Relaxed structures: amorphous SiO2/HfO2 with an oxide layer of 75% Zr and 25% W

Each slab has the added oxide between SiO2 below and HfO2 above. Learned potentials melted, quenched and relaxed it. DFT then relaxed only its middle, for up to 12 steps.

A slab (Hf24O114Si24W2Zr6), relaxed in r2SCAN:
170
Lattice="10.5 0 0 0 10.5 0 0 0 30" pbc="T T F"
O 7.008 1.477 5.442
O 7.602 4.289 5.475
O 7.91 9.407 5.527
O 3.692 1.853 5.642
O 3.615 4.779 5.742
O 8.846 6.849 5.7
O 2.352 7.379 5.817
O 5.194 10.15 5.846
O 0.074 8.82 6.05
O 2.514 9.981 6.144
Si 6.789 10.482 6.086
Si 7.038 2.917 6.211
Si 7.943 5.652 6.347
Si 9.007 8.393 6.253
Si 3.836 0.393 6.396
Si 3.943 3.288 6.396
Si 1.629 8.667 6.538
Si 2.973 6.073 6.565
O 6.534 6.389 6.659
O 5.534 3.272 6.752
O 1.665 5.462 7.316
O 8.116 2.613 7.378
O 2.869 3.189 7.626
O 4.109 6.675 7.571
O 8.678 5.124 7.711
O 6.96 10.434 7.707
O 0.127 3.354 7.93
O 8.649 8.45 7.851
O 3.984 0.674 8.001
Si 5.672 6.67 7.99
Si 1.584 4.051 8.094
Si 9.042 3.619 8.225
O 1.655 8.47 8.164
Si 7.398 9.168 8.627
O 6.181 8.06 8.686
O 5.913 5.393 8.959
Si 4.73 1.098 9.479
O 6.138 2.006 9.586
Si 1.256 8 9.648
O 8.583 3.292 9.729
O 1.554 4.326 9.691
O 10.228 7.516 9.656
O 2.219 6.801 10.152
O 7.932 9.034 10.18
O 5.098 10.206 10.217
O 3.65 2.083 10.262
O 8.039 6.31 10.324
Si 7.232 2.799 10.53
Si 6.544 5.648 10.451
Si 8.887 7.654 10.541
O 1.403 9.213 10.745
Si 2.158 5.333 10.796
O 6.603 4.187 11.115
O 3.612 4.668 11.116
O 5.653 6.758 11.161
Si 3.606 3.1 11.536
Zr 5.484 8.666 11.551
O 7.788 1.954 11.786
O 9.347 7.901 12.043
O 3.613 8.351 11.95
Si 2.389 9.36 12.016
O 1.28 5.281 12.176
O 2.882 0.333 12.347
O 4.755 2.689 12.594
O 2.281 2.937 12.583
O 10.409 0.604 13.154
Si 1.159 3.999 13.192
O 5.478 10.487 13.155
O 10.175 3.413 13.282
O 6.543 8.262 13.262
Zr 8.938 1.834 13.387
O 1.568 8.921 13.434
Zr 9.809 9.213 13.405
O 8.084 10.302 13.562
Zr 4.027 1.23 13.679
Si 6.64 9.674 13.996
O 1.614 4.374 14.746
Si 2.432 9.193 14.835
O 3.875 8.515 14.903
O 9.755 8.289 15.097
O 2.527 0.317 15.152
O 7.931 1.875 15.315
O 4.864 1.467 15.598
O 6.527 10.002 15.564
O 1.679 8.447 16.047
W 6.592 1.293 16.371
Si 0.071 8.271 16.494
W 1.836 4.391 16.624
O 2.689 5.991 16.674
O 3.084 3.139 16.802
Zr 3.865 7.704 16.827
O 0.359 3.381 17.024
Zr 3.153 0.997 17.096
O 5.394 6.72 17.211
O 10.478 6.828 17.194
O 10.331 9.673 17.246
O 6.178 2.824 17.269
O 4.181 9.848 17.345
O 6.873 0.443 17.943
O 1.776 1.039 18.553
O 1.572 4.785 18.644
O 4.364 1.405 18.892
O 9.634 1.32 19.04
O 4.22 4.798 19.022
O 6.758 4.845 19.017
O 4.092 8.075 19
O 1.461 8.272 18.98
O 6.631 8.258 19.041
Hf 0.173 3.1 19.12
O 9.535 4.765 19.07
Hf 5.436 9.845 19.127
Hf 5.495 3.244 19.159
Hf 0.182 6.573 19.209
O 9.441 8.254 19.21
Hf 0.215 9.951 19.195
Hf 5.576 6.487 19.28
O 7.002 2.799 20.407
Hf 2.921 1.258 20.473
O 1.722 2.96 20.455
Hf 2.865 4.772 20.487
Hf 8.139 4.798 20.524
Hf 2.771 8.234 20.531
O 6.961 10.224 20.522
Hf 8.284 1.251 20.569
Hf 8.027 8.312 20.557
O 1.692 6.434 20.671
O 1.733 10.104 20.7
O 6.99 6.534 20.819
O 4.264 10.003 20.843
O 4.248 3.019 20.947
O 9.511 3.044 20.974
O 4.231 6.492 20.981
O 9.485 6.465 20.981
O 9.501 10.037 20.989
O 3.1 1.273 22.632
O 8.35 1.256 22.632
O 3.101 4.767 22.625
O 8.35 4.757 22.626
O 3.1 8.275 22.629
O 8.35 8.259 22.63
O 0.38 1.266 22.828
O 5.63 1.264 22.825
O 0.38 4.764 22.827
O 5.629 4.764 22.821
O 0.378 8.269 22.829
O 5.629 8.267 22.823
Hf 4.514 3.014 23.111
Hf 9.765 3.013 23.113
Hf 4.518 6.516 23.107
Hf 9.768 6.513 23.112
Hf 4.513 10.016 23.114
Hf 9.764 10.016 23.116
Hf 1.85 1.269 24.219
Hf 7.099 1.259 24.216
Hf 1.855 4.766 24.214
Hf 7.102 4.759 24.211
Hf 1.852 8.269 24.216
Hf 7.101 8.259 24.214
O 0.705 3.018 24.644
O 3.148 3.022 24.587
O 5.953 3.012 24.639
O 8.395 3.007 24.584
O 0.71 6.518 24.639
O 3.151 6.519 24.58
O 5.957 6.513 24.635
O 8.399 6.503 24.585
O 0.703 10.021 24.645
O 3.146 10.02 24.589
O 5.952 10.012 24.642
O 8.394 10.004 24.59

A slab (Hf24O114Si24W2Zr6), relaxed in r2SCAN:
170
Lattice="10.5 0 0 0 10.5 0 0 0 30" pbc="T T F"
O 0.666 5.363 5.398
O 9.705 2.914 5.48
O 4.953 0.424 5.839
O 2.442 7.147 5.768
O 10.183 0.298 5.907
O 7.594 1.298 5.918
O 0.193 8.203 6.004
O 2.316 9.972 6.005
Si 10.303 4.247 6.213
O 4.221 5.457 6.246
Si 0.956 6.766 6.221
Si 9.18 1.547 6.256
O 5.508 2.968 6.374
Si 6.073 1.426 6.521
O 6.653 5.391 6.511
O 4.506 8.368 6.466
Si 0.749 9.684 6.47
Si 3.874 9.891 6.541
O 9.153 5.271 6.672
Si 3.725 6.947 6.704
Si 5.353 4.503 6.891
O 0.578 3.699 7.535
Si 7.882 5.614 7.517
O 0.909 6.389 7.82
O 9.308 1.839 7.855
O 6.154 0.969 8.086
O 0.769 9.697 8.103
O 3.804 10.355 8.105
O 7.91 7.113 8.167
O 3.369 6.848 8.3
O 5.13 4.514 8.512
Si 10.492 2.656 8.63
O 7.689 4.542 8.738
O 1.204 1.643 9.008
Si 2.011 6.292 9.006
Si 4.909 0.551 9.055
Si 0.693 0.105 9.462
Si 6.337 4.756 9.6
O 4.366 1.951 9.697
O 2.121 4.796 9.663
Si 7.739 7.254 9.789
O 9.847 3.283 9.968
O 7.533 8.826 10.032
O 9.604 10.466 9.956
O 6.466 6.28 10.184
O 1.838 7.279 10.292
O 5.247 10.137 10.305
O 6.241 3.621 10.731
O 9.038 6.847 10.705
O 1.533 10.321 10.822
Si 8.446 9.853 10.907
Si 4.913 2.737 10.995
Si 2.34 4.281 11.196
Si 10.184 3.059 11.537
O 3.818 3.769 11.503
O 7.365 0.334 11.628
O 1.36 3.038 11.571
Si 5.761 0.133 11.757
Si 1.949 7.09 11.909
O 9.913 1.586 12.132
O 5.239 1.645 12.156
O 2.109 5.507 12.201
Si 9.443 7.423 12.197
O 9.019 9.006 12.176
O 9.607 4.216 12.441
O 0.529 7.528 12.505
Zr 1.133 0.678 12.627
O 3.166 7.821 12.679
O 5.089 9.591 12.741
O 8.755 6.602 13.378
Si 3.793 9.037 13.56
O 2.595 10.102 13.781
O 0.054 10.233 14.116
O 1.717 1.945 14.153
Zr 9.173 4.854 14.281
O 7.44 3.938 14.438
O 3.982 3.534 14.725
O 0.815 4.34 14.731
O 7.057 9.39 14.82
Zr 5.937 2.706 15.021
O 4.468 8.748 15.006
O 5.219 0.831 15.113
Hf 8.823 10.191 15.137
O 7.802 1.434 15.279
W 2.262 3.459 15.366
Si 5.638 9.796 15.507
Zr 1.443 0.392 15.673
O 9.239 6.25 15.917
O 10.036 0.793 16.449
O 6.629 7.029 16.416
O 2.147 2.058 16.576
O 2.52 4.519 16.823
O 9.029 8.869 16.767
O 2.251 9.537 16.823
O 6.354 3.101 16.936
O 9.459 3.719 16.975
W 8.213 7.168 17.017
Hf 8.403 2.12 17.057
O 5.796 9.771 17.132
O 8.27 5.877 18.409
O 8.339 0.634 18.504
O 4.324 5.233 18.684
O 0.824 5.42 18.723
O 4.219 7.909 18.74
Hf 2.432 9.069 18.7
O 4.254 2.719 18.791
Hf 5.865 3.933 18.84
Zr 2.512 4.155 18.835
O 0.615 8.041 18.753
O 0.765 2.893 18.889
O 7.703 8.297 18.85
O 7.846 3.124 18.96
Hf 9.697 4.256 18.961
Hf 5.729 9.278 19.012
Zr 9.624 9.502 19.123
O 1.03 0.005 19.239
O 3.859 10.357 19.416
O 6.196 0.361 20.209
O 6.224 5.523 20.215
Hf 7.856 1.562 20.316
Hf 4.317 6.584 20.266
Hf 0.8 6.707 20.312
Hf 7.815 6.781 20.326
Hf 4.388 1.511 20.358
Hf 0.675 1.595 20.383
O 2.567 5.457 20.488
O 9.506 5.596 20.57
O 9.47 0.318 20.688
O 6.003 2.84 20.728
O 2.483 8.032 20.721
O 2.546 2.483 20.777
O 9.559 2.877 20.785
O 5.968 8.027 20.774
O 9.519 8.145 20.759
O 0.785 6.896 22.438
O 4.279 6.894 22.449
O 7.779 6.896 22.442
O 0.776 1.645 22.456
O 4.279 1.642 22.451
O 7.778 1.647 22.451
O 0.785 4.17 22.64
O 4.282 4.17 22.641
O 7.782 4.174 22.639
O 0.783 9.425 22.635
O 4.284 9.421 22.648
O 7.781 9.424 22.642
Hf 2.533 3.055 22.935
Hf 6.032 3.056 22.93
Hf 9.531 3.058 22.936
Hf 2.531 8.307 22.927
Hf 6.032 8.308 22.932
Hf 9.532 8.311 22.921
Hf 0.781 0.39 24.036
Hf 4.283 0.393 24.037
Hf 7.782 0.395 24.035
Hf 0.785 5.647 24.024
Hf 4.283 5.641 24.032
Hf 7.783 5.646 24.027
O 2.531 1.687 24.411
O 6.03 1.687 24.406
O 9.525 1.691 24.413
O 2.526 6.939 24.402
O 6.035 6.936 24.404
O 9.533 6.942 24.392
O 2.534 4.497 24.456
O 6.033 4.495 24.455
O 9.534 4.501 24.454
O 2.528 9.745 24.455
O 6.035 9.745 24.463
O 9.534 9.747 24.452

A slab (Hf24O114Si24W2Zr6), relaxed in r2SCAN:
170
Lattice="10.5 0 0 0 10.5 0 0 0 30" pbc="T T F"
O 9.567 7.525 5.272
O 6.724 8.22 5.251
O 1.742 6.793 5.728
O 4.538 7.1 5.772
Si 8.147 7.855 6.04
Si 5.357 8.448 6.189
Si 0.199 6.823 6.25
O 7.968 3.675 6.421
O 10.166 5.298 6.5
Si 3.17 6.574 6.5
O 4.016 9.436 6.531
O 6.979 1.038 6.713
O 5.403 3.307 6.701
O 3.407 5.007 6.752
O 8.493 9.266 6.822
O 7.877 6.436 6.885
Si 6.842 2.643 7.049
Si 8.683 5.002 7.106
O 6.141 8.973 7.546
Si 7.304 10.127 7.534
Si 4.506 4.257 7.667
O 0.11 7.643 7.652
O 3.148 7.397 7.905
Si 3.329 9.028 7.98
O 1.824 9.548 8.229
O 5.345 5.358 8.581
O 6.963 2.756 8.659
O 3.683 3.305 8.678
O 8.854 4.557 8.68
Si 0.592 8.653 8.816
O 7.638 0.006 9.06
O 9.391 1.949 9.306
O 4.172 9.455 9.295
O 10.077 9.801 9.299
Si 8.366 3.208 9.428
Si 9.036 0.399 9.775
O 0.801 7.751 10.096
Si 5.394 5.732 10.16
Si 3.797 3.185 10.34
O 4.863 7.217 10.449
Si 4.325 8.707 10.702
O 6.864 5.837 10.797
O 4.443 1.802 10.938
O 4.644 4.481 10.87
O 2.347 3.323 11.041
O 8.328 3.502 11.008
O 1.898 5.882 11.296
O 8.834 0.219 11.367
Si 1.622 7.461 11.429
O 2.917 8.433 11.419
O 5.231 9.76 11.539
Si 5.196 0.831 12.009
Si 1.698 4.453 12.01
O 8.97 5.877 12.129
Si 7.473 6.484 12.149
O 6.7 1.424 12.201
O 0.177 3.959 12.243
Si 9.102 4.258 12.227
O 7.473 8.082 12.329
Si 8.16 0.861 12.674
O 0.83 7.836 12.769
O 9.259 1.747 13.404
O 2.41 4.683 13.443
O 4.531 0.686 13.496
O 8.223 3.92 13.537
O 6.6 6.075 13.541
O 2.601 9.474 13.893
O 4.768 3.493 14.03
Si 1.123 8.823 14.019
O 0.123 10.062 14.038
O 7.656 10.407 13.992
Zr 6.973 8.345 14.242
O 1.971 2.401 14.305
Si 3.995 9.979 14.451
O 5.007 8.691 14.597
Zr 6.711 4.297 14.65
Zr 0.226 1.433 14.777
W 3.189 3.7 14.873
O 8.271 7.42 15.308
O 1.057 7.917 15.353
Si 7.614 0.527 15.604
O 6.989 2.029 15.745
O 2.969 5.316 15.844
O 10.036 3.055 16
O 3.917 10.466 16.009
O 9.135 0.474 16.162
O 6.758 9.789 16.192
O 5.339 4.26 16.312
O 1.206 0.616 16.447
O 7.792 4.718 16.386
O 3.16 2.788 16.48
O 10.379 5.704 16.818
Zr 1.599 6.851 16.888
O 3.649 7.543 16.967
Hf 8.165 6.691 17.122
Zr 5.006 9.028 17.174
O 6.151 7.051 17.338
Hf 4.442 5.699 17.432
W 9.744 3.989 17.504
Zr 2.912 1.117 17.599
Hf 6.427 2.985 17.586
Hf 10.383 10.094 17.646
O 8.914 8.483 17.88
O 5.234 1.462 17.976
O 1.17 8.516 18.029
O 8.357 2.901 18.379
O 0.6 3.511 18.427
O 2.657 5.618 18.473
O 3.649 9.877 18.513
O 8.89 5.482 18.717
O 5.58 4.54 18.762
O 1.333 0.469 18.906
O 6.016 9.481 18.962
O 9.11 0.305 19.129
Hf 7.862 9.155 19.544
O 3.349 1.899 19.643
Hf 4.997 0.574 19.921
Hf 2.011 8.9 19.944
O 6.405 2.247 20.224
O 0.602 7.262 20.26
O 3.244 7.491 20.391
Hf 2.193 5.837 20.504
O 8.025 7.558 20.528
Hf 8.589 1.618 20.565
Hf 9.359 6.102 20.596
Hf 1.656 1.351 20.746
Hf 5.732 4.088 20.672
O 10.419 2.225 20.752
O 3.562 10.205 21.039
O 7.427 10.448 21.047
O 3.833 4.659 21.089
O 7.523 4.741 21.09
O 0.429 4.872 21.11
O 0.724 10.033 21.107
O 2.107 0.897 22.735
O 5.619 0.898 22.732
O 9.112 0.903 22.733
O 2.116 6.146 22.727
O 5.611 6.148 22.73
O 9.111 6.151 22.727
O 2.113 3.617 22.924
O 5.612 3.619 22.92
O 9.112 3.624 22.927
O 2.11 8.869 22.925
O 5.612 8.87 22.929
O 9.111 8.874 22.924
Hf 0.363 4.735 23.21
Hf 3.862 4.735 23.211
Hf 7.361 4.737 23.21
Hf 0.361 9.989 23.216
Hf 3.861 9.983 23.215
Hf 7.362 9.989 23.217
Hf 2.111 2.15 24.318
Hf 5.613 2.151 24.314
Hf 9.112 2.151 24.319
Hf 2.111 7.396 24.313
Hf 5.611 7.398 24.316
Hf 9.11 7.401 24.312
O 0.359 0.855 24.693
O 3.864 0.854 24.685
O 7.366 0.856 24.693
O 0.363 3.298 24.742
O 3.863 3.296 24.741
O 7.359 3.299 24.739
O 0.364 6.105 24.682
O 3.862 6.102 24.685
O 7.361 6.105 24.684
O 0.36 8.546 24.741
O 3.858 8.545 24.744
O 7.362 8.547 24.742

A slab (Hf24O114Si24W2Zr6), relaxed in r2SCAN:
170
Lattice="10.5 0 0 0 10.5 0 0 0 30" pbc="T T F"
O 8.241 4.316 5.385
O 5.349 4.508 5.518
O 0.232 5.026 5.505
O 10.277 2.437 5.907
O 2.716 5.594 5.918
O 0.695 7.567 5.975
Si 9.689 3.949 6.091
Si 6.854 4.629 6.2
O 0.072 10.287 6.153
O 8.18 1.117 6.347
Si 1.188 6.043 6.322
O 2.595 9.152 6.334
Si 3.985 4.705 6.444
O 5.634 1.477 6.567
Si 0.996 9.025 6.642
Si 9.772 1.103 6.705
O 3.477 3.138 6.682
O 6.851 6.189 6.71
O 5.046 8.304 7.146
Si 7.044 1.832 7.262
Si 4.295 1.884 7.379
O 6.988 3.467 7.351
Si 3.743 9.258 7.483
Si 5.669 6.847 7.649
O 3.729 0.395 7.697
O 9.613 4.097 7.718
O 4.532 5.652 7.694
O 0.929 5.877 7.933
O 0.747 9.041 8.252
O 9.845 1.242 8.357
O 7.288 1.22 8.758
O 4.702 2.615 8.764
Si 10.188 5.199 8.756
O 3.22 8.6 8.876
O 8.946 6.193 9.041
O 6.398 7.083 9.074
Si 8.712 1.207 9.514
Si 1.731 8.515 9.457
O 3.03 4.562 9.817
Si 7.664 6.57 9.937
O 0.431 4.757 10.126
O 1.633 7.025 10.063
Si 4.007 3.283 10.164
O 8.815 2.59 10.362
Si 1.868 5.481 10.514
O 1.566 9.584 10.623
O 8.856 10.47 10.56
O 7.504 5.256 10.877
O 3.119 2.182 10.974
O 7.827 7.802 10.977
O 5.059 3.829 11.29
O 0.589 2.1 11.518
Si 9.572 2.562 11.784
O 2.156 5.561 12.101
Si 2.065 1.917 12.183
Si 1.503 9.533 12.232
Si 9.053 10.366 12.192
O 9.483 4.084 12.409
Si 8.063 4.93 12.364
Si 7.526 7.878 12.561
O 10.455 9.721 12.594
O 2.288 0.381 12.705
O 8.894 1.4 12.704
O 1.96 8.078 12.735
Si 5.419 3.957 12.883
O 8.021 9.365 12.938
O 7.043 3.859 12.987
O 8.12 6.399 13.125
O 6.061 7.837 13.259
O 2.009 2.951 13.44
Si 1.8 6.591 13.361
O 5.183 5.446 13.586
O 4.707 2.876 13.804
O 0.369 6.003 13.901
Zr 0.584 4.072 14.463
O 2.779 6.315 14.599
W 6.002 6.665 14.787
O 9.528 3.02 14.91
O 1.783 9.052 15.106
O 9.74 10.184 15.241
O 2.047 1.275 15.519
Zr 3.601 2.677 15.466
O 6.987 5.36 15.566
O 7.35 7.853 15.575
O 1.944 4.045 15.93
W 0.972 10.361 15.858
O 4.781 7.11 15.976
O 4.704 1.401 16.405
Zr 2.941 5.8 16.532
Zr 8.282 9.535 16.542
O 7.523 0.979 16.73
Zr 8.829 2.638 16.735
O 4.37 4.269 16.7
O 9.575 4.676 16.916
Zr 8.38 6.316 16.873
O 9.562 7.954 16.932
O 10.358 1.399 17.021
O 1.281 6.182 17.563
O 1.088 9.785 17.576
O 6.652 9.337 17.889
Hf 5.759 0.877 17.966
O 7.2 3.322 18.064
O 6.747 6.349 18.258
O 4.17 6.217 18.447
O 9.151 9.842 18.534
Hf 5.496 4.482 18.574
O 4.383 9.898 18.619
O 9.247 6.385 18.749
O 4.757 2.61 18.84
O 9.684 2.835 18.83
Hf 0.147 4.809 18.832
Hf 0.326 8.035 18.82
Hf 5.264 8.047 18.784
Hf 0.123 0.833 18.96
O 2.412 8.058 18.996
O 2.014 1.315 19.343
O 1.961 4.174 19.375
O 6.955 1.057 19.73
O 0.848 6.41 20.048
O 0.843 9.663 20.024
Hf 3.235 2.723 20.138
Hf 8.032 2.879 20.064
Hf 2.811 6.281 20.08
Hf 2.854 9.851 20.068
O 6.805 4.568 20.244
Hf 7.896 6.344 20.216
O 6.71 8.101 20.215
Hf 7.96 9.78 20.167
O 4.176 4.61 20.543
O 9.334 1.026 20.624
O 9.345 4.593 20.593
O 4.139 8.001 20.615
O 9.254 8.095 20.596
O 4.062 0.954 20.753
O 2.896 2.805 22.268
O 8.146 2.798 22.269
O 2.895 6.3 22.268
O 8.145 6.302 22.268
O 2.894 9.798 22.267
O 8.144 9.801 22.269
O 0.176 2.799 22.464
O 5.424 2.8 22.466
O 0.174 6.295 22.465
O 5.424 6.301 22.463
O 0.172 9.798 22.465
O 5.425 9.8 22.465
Hf 4.312 1.049 22.749
Hf 9.561 1.05 22.751
Hf 9.56 4.547 22.752
Hf 4.31 4.55 22.751
Hf 9.559 8.047 22.75
Hf 4.31 8.051 22.75
Hf 1.648 2.799 23.855
Hf 6.898 2.799 23.855
Hf 1.648 6.296 23.855
Hf 6.896 6.3 23.854
Hf 1.647 9.797 23.852
Hf 6.898 9.8 23.856
O 2.944 1.051 24.22
O 8.195 1.052 24.226
O 2.944 4.552 24.227
O 8.192 4.55 24.223
O 2.945 8.049 24.225
O 8.195 8.05 24.227
O 0.503 1.049 24.278
O 5.752 1.049 24.28
O 0.501 4.547 24.281
O 5.751 4.551 24.279
O 0.503 8.047 24.275
O 5.753 8.052 24.277

A slab (Hf24O114Si24W2Zr6), relaxed in r2SCAN:
170
Lattice="10.5 0 0 0 10.5 0 0 0 30" pbc="T T F"
O 6.974 1.133 5.377
O 1.548 0.157 5.601
O 4.211 0.313 5.558
O 9.504 0.503 5.567
O 8.792 3.213 5.567
Si 8.408 1.641 5.966
O 10.424 8.464 6.095
Si 5.689 0.572 6.228
O 9.564 5.928 6.215
Si 2.854 0.858 6.273
O 3.076 2.492 6.348
Si 0.152 10.073 6.261
Si 8.686 4.574 6.512
O 7.142 5.053 6.494
O 6.045 9.573 6.722
Si 9.586 7.378 6.992
O 4.683 4.481 7.111
O 8.088 7.968 7.091
O 5.433 1.809 7.264
Si 4.251 2.934 7.41
O 8.391 1.663 7.6
Si 5.97 5.375 7.557
O 5.741 6.997 7.636
Si 6.633 8.383 7.635
O 2.651 0.529 7.884
O 0.504 2.255 7.939
O 0.215 10.229 7.896
O 9.149 4.119 8.006
Si 9.465 2.589 8.402
Si 1.196 0.878 8.517
O 10.138 7.206 8.525
O 3.826 2.789 8.95
O 6.43 4.784 8.993
O 6.766 9.087 9.077
Si 9.736 8.117 9.835
O 9.267 2.013 9.934
O 9.301 9.72 9.89
O 0.997 0.707 10.126
Si 3.668 3.522 10.344
Si 9.901 0.607 10.434
O 4.048 5.104 10.384
O 8.391 7.466 10.456
Si 6.957 8.222 10.473
O 5.83 7.11 10.619
O 2.062 3.584 10.712
O 0.491 8.107 10.849
Si 4.995 5.97 11.355
O 4.374 2.709 11.579
O 1.209 5.88 11.871
O 6.895 9.118 11.873
Si 1.609 4.344 12.047
O 9.538 0.582 12.06
Si 0.806 7.384 12.238
O 4.011 6.847 12.339
O 5.674 4.953 12.425
O 0.295 3.54 12.569
O 1.955 8.222 13.024
O 9.943 7.354 13.145
O 4.507 9.332 13.063
O 2.75 4.294 13.213
Si 6.101 9.517 13.226
O 6.625 0.648 13.347
Zr 4.55 3.601 13.324
Si 3.545 8.004 13.313
W 8.435 1.066 13.404
O 8.632 2.86 13.664
O 2.02 0.711 13.912
Si 10.102 3.636 13.995
O 7.736 5.995 14.103
Si 9.261 6.546 14.357
O 10.087 5.146 14.569
O 6.639 8.91 14.641
O 9.078 0.262 14.747
O 3.706 7.653 14.893
O 0.295 2.777 15.15
O 5.44 4.519 15.091
O 3.674 2.496 15.216
Si 6.876 5.277 15.311
W 2.631 0.884 15.49
O 9.344 7.53 15.665
O 4.078 10.348 15.841
O 7.806 4.075 15.921
O 1.645 9.768 16.21
O 6.888 6.432 16.433
Zr 7.04 8.383 16.529
Zr 3.401 8.473 16.633
Hf 4.151 3.612 16.904
O 1.651 7.304 16.864
Zr 0.092 8.661 16.883
O 1.84 1.706 17.046
Zr 0.325 3.421 17.043
O 5.951 2.657 17.235
O 8.713 9.521 17.157
O 8.736 2.167 17.253
Si 7.49 3.243 17.279
O 2.125 4.358 17.363
O 5.258 8.181 17.396
O 4.586 5.39 17.457
O 10.11 5.177 17.695
Hf 8.667 0.502 18.549
O 7.662 4.301 18.535
Zr 1.709 6.082 18.544
O 6.779 9.977 18.592
O 0.242 10.281 18.615
O 3.785 2.525 18.795
O 3.31 7.672 18.787
O 10.409 7.652 18.759
O 3.539 10.392 18.813
O 0.243 2.483 18.899
Hf 5.114 6.459 18.992
O 7.185 7.197 19.027
Hf 1.852 1.12 19.121
Hf 5.36 0.908 19.249
Hf 8.973 6.045 19.224
O 7.197 1.801 19.288
O 3.203 5.377 19.764
O 0.482 5.38 20.009
O 5.587 4.755 20.197
O 8.769 9.983 20.331
Hf 7.188 3.455 20.447
Hf 7.07 8.774 20.397
Hf 0.103 8.905 20.44
Hf 3.446 8.945 20.442
Hf 3.807 3.691 20.502
Hf 10.469 3.565 20.594
O 1.769 10.23 20.643
O 8.713 4.794 20.743
O 5.331 10.06 20.694
O 1.928 2.534 20.826
O 5.221 7.571 20.82
O 5.328 2.271 20.929
O 8.911 7.535 20.916
O 1.79 7.706 20.928
O 8.929 2.308 21.01
O 0.101 3.491 22.594
O 3.593 3.491 22.591
O 7.105 3.489 22.594
O 0.1 8.739 22.587
O 3.597 8.739 22.586
O 7.105 8.739 22.588
O 0.098 0.963 22.788
O 3.596 0.962 22.786
O 7.101 0.961 22.783
O 0.097 6.21 22.787
O 3.599 6.211 22.786
O 7.098 6.209 22.782
Hf 1.847 2.078 23.078
Hf 5.348 2.076 23.07
Hf 8.85 2.08 23.075
Hf 1.847 7.325 23.068
Hf 5.349 7.326 23.071
Hf 8.848 7.327 23.069
Hf 0.097 4.74 24.18
Hf 3.597 4.739 24.178
Hf 7.098 4.742 24.177
Hf 0.098 9.987 24.174
Hf 3.597 9.987 24.173
Hf 7.1 9.99 24.173
O 5.345 3.444 24.542
O 1.85 8.69 24.543
O 5.349 8.694 24.541
O 8.851 8.693 24.544
O 1.847 0.633 24.604
O 5.349 0.635 24.596
O 8.848 0.637 24.602
O 1.85 3.443 24.554
O 8.853 3.445 24.552
O 1.847 5.887 24.601
O 5.349 5.887 24.604
O 8.844 5.888 24.601
